Relaxed surfaces of Mn6V7Fe2 (P2/m)

Miller indices refer to the conventional cell with roughly a = 9.1 Å, b = 4.7 Å, c = 9.1 Å, beta = 90.2°. A slab's termination, or an adsorbate's site, needn't be the most stable one. Unless it was free, the lattice is the bulk crystal's, which may come from another functional.

A (201) slab (12 Fe, 36 Mn and 42 V atoms, net moment 44.2 μB), relaxed in r2SCAN with the first 34 atoms held:
90
Lattice="4.7288 0 0 -0.0919 20.401 0 0 0 26.3755" pbc="T T F"
V 4.66 13.824 11.029
Mn 4.716 2.396 11.313
V 2.314 19.14 11.347
Fe 2.368 5.616 11.447
Mn 2.31 12.457 11.373
V -0.038 11.378 11.542
Mn 0 0 11.802
V 4.675 9.023 12.061
Mn 2.327 7.944 12.231
Fe 2.269 14.785 12.157
V 2.323 1.261 12.257
Mn -0.079 18.005 12.291
V -0.023 6.577 12.574
V 4.577 15.492 12.911
V 2.353 10.432 12.964
Mn 2.293 17.257 12.976
Mn 1.201 3.866 13.095
Mn 3.564 3.885 13.08
V 1.131 12.975 13.598
V 3.482 12.978 13.623
Fe 4.708 1.588 13.676
Mn 2.353 6.116 13.818
Fe -0.001 10.644 13.961
V 1.133 19.656 14.014
V 3.484 19.659 14.039
Mn 3.506 8.367 14.542
Mn 1.143 8.347 14.557
V 2.353 1.8 14.673
Mn 2.322 15.377 14.661
V 0.038 17.141 14.726
V 0.001 5.656 15.062
Mn -0.035 14.628 15.346
Mn 2.38 4.288 15.406
V 2.384 10.972 15.38
Mn 4.491 11.066 7.133
Mn 1.956 0.759 7.314
Fe 2.182 12.919 7.33
V 2.169 6.887 7.407
Mn 4.497 8.266 7.54
V 4.353 19.99 7.658
Mn 4.55 5.526 7.934
Mn 2.096 16.065 7.897
V 4.425 17.151 8.123
V 2.878 3.047 8.201
V 2.081 9.764 8.247
V 4.543 14.414 8.548
Fe 0.526 2.932 8.729
V 2.125 18.681 8.724
Mn 2.169 5.232 9.051
Mn 1.063 12.012 9.238
Mn 3.473 12.033 9.241
Fe 4.57 9.782 9.537
Mn 2.247 14.262 9.607
V 3.474 0.745 9.658
V 1.159 0.788 9.769
Fe -0.067 18.821 9.834
V 1.069 7.485 9.946
V 3.445 7.47 9.988
Mn 3.409 16.506 10.374
V -0.013 4.813 10.513
Mn 1.064 16.491 10.532
Mn 2.348 3.211 10.615
V 2.265 9.993 10.669
Fe 2.335 17.851 15.505
V 0.02 3.172 15.564
Mn 4.669 12.239 15.807
V 4.715 0.887 16.106
Fe 2.342 6.643 16.219
V 2.274 13.531 16.271
Mn 2.242 20.158 16.323
Mn 0.036 9.813 16.379
V 4.627 18.841 16.576
V 4.672 7.284 17.015
Mn 3.593 16.112 17.026
Mn 1.251 16.085 17.086
V 2.429 2.232 17.212
Mn 2.402 9.063 17.244
V 1.102 4.774 17.498
V 3.569 4.822 17.503
Fe -0.056 13.909 17.755
V 1.35 11.642 17.892
V 3.612 11.689 17.913
Mn 2.297 18.223 18.009
Fe 0.022 2.477 18.097
Mn 1.159 0.099 18.599
Mn 3.569 0.114 18.567
V 0.1 9.176 18.675
V 2.191 14.167 18.711
Mn 2.265 6.934 18.774
V 4.623 17.803 18.884
